Relaxed structures from a DFT study of the aqueous equilibrium [Ga(C2O4)(H2O)4]⁺ ⇌ [Ga(C2O4)(OH)(H2O)3] + H⁺; ligand, in any protonation state: oxalate

They can include metastable forms and fragments. Learned potentials proposed many of the starting structures.

A dissolved species (2 C, 1 Ga, 8 H and 8 O atoms, charge +1, singlet), relaxed in B3LYP-D4 in a continuum of water:
19
pbc="F F F"
Ga 0.006 -0.19 -0.059
O 1.903 2.933 1.403
C 1.171 2.096 0.891
O 1.402 0.824 0.847
C -0.176 2.524 0.212
O -0.851 1.538 -0.289
O -0.513 3.7 0.184
O 0.939 -0.03 -1.859
O 1.037 -1.882 0.233
O -1.01 -0.522 1.676
O -1.467 -1.179 -1.012
H -1.233 -1.62 -1.848
H -1.2 -1.447 1.913
H 0.528 -2.71 0.286
H 1.144 -0.856 -2.331
H -1.851 -0.038 1.755
H 0.504 0.558 -2.502
H 1.649 -1.878 0.991
H -1.983 -1.82 -0.491

A dissolved species (2 C, 1 Ga, 8 H and 8 O atoms, charge +1, singlet), relaxed in B3LYP-D4 in a continuum of water:
19
pbc="F F F"
Ga -0.083 0.166 -0.063
O 0.271 -0.986 1.461
C 1.221 -1.842 1.254
O 1.626 -2.661 2.067
C 1.855 -1.76 -0.179
O 1.335 -0.847 -0.933
O 2.76 -2.518 -0.502
O -1.529 1.187 0.901
O -0.295 1.291 -1.708
O 1.222 1.564 0.632
O -1.531 -1.092 -0.746
H -1.165 1.705 -1.845
H -2.247 -0.703 -1.277
H -2.444 1.066 0.59
H 1.089 2.483 0.343
H 1.32 1.588 1.6
H -1.394 2.144 1.018
H -0.053 0.858 -2.547
H -1.957 -1.643 -0.065

A dissolved species (2 C, 1 Ga, 10 H and 9 O atoms, charge +1, singlet), relaxed in B3LYP-D4 in a continuum of water:
22
pbc="F F F"
Ga -1.01 -0.179 0.286
O 0.873 0.186 -0.235
C 1.48 0.02 -1.349
O 1.017 -0.392 -2.412
C 2.986 0.403 -1.286
O 3.399 0.84 -0.108
O 3.719 0.307 -2.243
O -0.322 0.414 2.147
O -1.466 -0.742 -1.611
O -1.342 1.804 -0.2
O -2.742 -0.497 0.851
O -0.358 -2.113 0.604
H -2.921 -0.111 1.721
H -0.6 2.413 -0.04
H -0.638 -0.661 -2.163
H -0.941 -2.632 1.184
H 0.644 0.377 2.259
H -2.117 2.194 0.24
H -0.702 -0.073 2.899
H 2.646 0.837 0.52
H -2.147 -0.191 -2.031
H 0.54 -2.202 0.967

A dissolved species (2 C, 1 Ga, 6 H and 7 O atoms, charge +1, singlet), relaxed in B3LYP-D4 in a continuum of water:
16
pbc="F F F"
Ga 0.091 0.103 -0.242
O -1.313 -0.841 0.692
C -1.231 -0.727 1.984
O -2 -1.224 2.79
C -0.015 0.137 2.46
O 0.709 0.609 1.481
O 0.201 0.33 3.642
O 1.549 1.175 -1.056
O -1.186 1.126 -1.287
O 0.718 -1.508 -1.134
H 2.402 1.17 -0.584
H 1.746 1.044 -2.002
H -0.914 1.522 -2.135
H -2.078 0.747 -1.402
H 1.232 -1.418 -1.959
H 0.089 -2.245 -1.246

A dissolved species with 12 outer waters (2 C, 1 Ga, 32 H and 20 O atoms, charge +1, singlet), relaxed in B3LYP-D4 in a continuum of water:
55
pbc="F F F"
Ga -0.319 0.367 0.448
O 1.363 3.241 2.658
C 0.651 2.466 2.021
O 0.98 1.277 1.658
C -0.78 2.897 1.565
O -1.368 2.025 0.817
O -1.248 3.974 1.915
O 0.594 1.254 -1.099
O 0.899 -1.19 0.284
O -1.182 -0.502 2.05
O -1.761 -0.278 -0.713
H -2.124 0.38 -1.383
H -0.812 -1.391 2.278
H 0.749 -1.916 0.946
H 0.585 0.809 -1.989
H -2.185 -0.576 2.007
H 1.535 1.563 -0.936
H 1.047 -1.594 -0.62
H -1.643 -1.145 -1.194
O -4.106 1.807 0.607
H -4.317 1.68 -0.331
H -3.139 1.99 0.621
O 0.689 0.073 -3.513
H -0.188 -0.131 -3.925
H 1.213 0.533 -4.185
O 3.232 -0.108 2.454
H 2.41 0.36 2.174
H 3.499 -0.616 1.672
O -2.745 1.293 -2.571
H -2.22 2.1 -2.692
H -2.493 0.704 -3.32
O 3.982 2.609 1.778
H 3.145 2.925 2.184
H 4.032 1.681 2.082
O -1.823 -0.678 -4.242
H -2.1 -1 -5.113
H -1.835 -1.456 -3.636
O 3.074 2.131 -0.791
H 3.713 1.517 -1.182
H 3.41 2.305 0.125
O 0.295 -2.734 2.361
H 0.037 -3.667 2.384
H 0.99 -2.598 3.062
O 2.182 -2.031 4.132
H 2.868 -2.682 4.343
H 2.633 -1.347 3.578
O 1.226 -2.185 -2.141
H 1.997 -2.725 -2.374
H 1.214 -1.407 -2.753
O -1.472 -2.476 -2.184
H -0.498 -2.631 -2.189
H -1.891 -3.316 -1.942
O -3.82 -0.556 1.958
H -4.154 -1.289 1.419
H -4.022 0.263 1.436

A dissolved species (2 C, 1 Ga, 7 H and 8 O atoms, singlet), relaxed in B3LYP-D4 in a continuum of water:
18
pbc="F F F"
Ga -0.035 0.038 0.501
O 0.787 -1.755 0.326
C 1.089 -2.088 -0.88
O 1.602 -3.15 -1.225
C 0.744 -0.996 -1.948
O 0.209 0.071 -1.457
O 0.983 -1.188 -3.136
O -0.841 1.943 0.273
O -1.938 -0.773 0.134
O 1.847 0.946 0.627
O -0.249 -0.037 2.338
H -2.571 -0.628 0.857
H -0.566 0.801 2.701
H -1.126 2.153 -0.633
H 1.982 1.444 1.451
H 2.066 1.557 -0.096
H -1.609 2.12 0.842
H -2.375 -0.458 -0.675

A dissolved species (2 C, 1 Ga, 5 H and 7 O atoms, singlet), relaxed in B3LYP-D4 in a continuum of water:
15
pbc="F F F"
Ga 0.382 0.369 -0.114
O -0.67 -0.264 -1.655
C -1.929 -0.398 -1.403
O -2.785 -0.776 -2.194
C -2.318 -0.023 0.066
O -1.31 0.357 0.795
O -3.474 -0.093 0.452
O 1.235 1.751 -0.935
O 1.312 -1.387 -0.095
O 1.187 0.696 1.75
H 1.8 2.249 -0.327
H 2.193 -1.428 0.32
H 1.367 -1.859 -0.945
H 2.158 0.674 1.815
H 0.851 0.133 2.469

A dissolved species (2 C, 1 Ga, 5 H and 7 O atoms, singlet), relaxed in B3LYP-D4 in a continuum of water:
15
pbc="F F F"
Ga 0.028 -0.454 0.234
O -1.758 0.377 0.166
C -1.956 1.097 -0.886
O -2.982 1.709 -1.157
C -0.727 1.142 -1.855
O 0.292 0.447 -1.445
O -0.764 1.784 -2.893
O -0.507 -2.169 0.532
O 0.423 0.671 1.82
O 2.062 -0.78 0.203
H 2.363 -1.616 0.602
H 0.238 -2.786 0.569
H 1.152 0.403 2.407
H 2.471 -0.736 -0.679
H -0.334 0.912 2.383

A dissolved species with 12 outer waters (2 C, 1 Ga, 31 H and 20 O atoms, singlet), relaxed in B3LYP-D4 in a continuum of water:
54
pbc="F F F"
Ga -0.041 -0.001 0.16
O 0.751 -1.814 0.549
C 1.243 -2.415 -0.474
O 1.786 -3.52 -0.455
C 1.111 -1.61 -1.808
O 0.558 -0.466 -1.669
O 1.522 -2.076 -2.873
O -0.801 1.707 -0.642
O -1.832 -0.947 -0.322
O 1.789 0.797 0.411
O -0.678 0.399 1.905
H -2.013 -1.72 0.293
H -1.615 0.638 1.836
H -0.496 1.874 -1.582
H 2.159 0.89 1.338
H 1.971 1.629 -0.108
H -0.536 2.52 -0.123
H -2.592 -0.314 -0.228
O -2.174 -2.959 1.377
H -3.097 -3.165 1.59
H -1.784 -2.606 2.215
O -2.201 -1.197 -3.148
H -3.073 -0.789 -3.259
H -2.025 -1.151 -2.184
O 2.103 3.017 -1.07
H 1.477 3.524 -0.511
H 1.571 2.763 -1.853
O 0.087 3.821 0.73
H 0.212 3.477 1.652
H -0.468 4.611 0.804
O -0.898 -1.73 3.494
H -0.821 -0.893 2.949
H -1.417 -1.491 4.276
O 2.684 0.879 2.905
H 1.962 1.462 3.225
H 2.397 -0.044 3.114
O 3.062 -4.994 -2.439
H 2.969 -4.551 -3.295
H 2.586 -4.407 -1.809
O 0.422 2.493 3.083
H -0.043 1.693 2.692
H -0.089 2.746 3.866
O 1.891 -1.766 3.141
H 1 -1.805 3.549
H 1.675 -1.879 2.192
O -0.052 -0.124 -4.559
H -0.866 -0.465 -4.118
H 0.643 -0.705 -4.193
O 0.19 2.189 -3.074
H 0.139 1.378 -3.647
H -0.219 2.902 -3.588
O -3.539 1.133 -0.347
H -2.694 1.616 -0.464
H -3.897 1.448 0.497
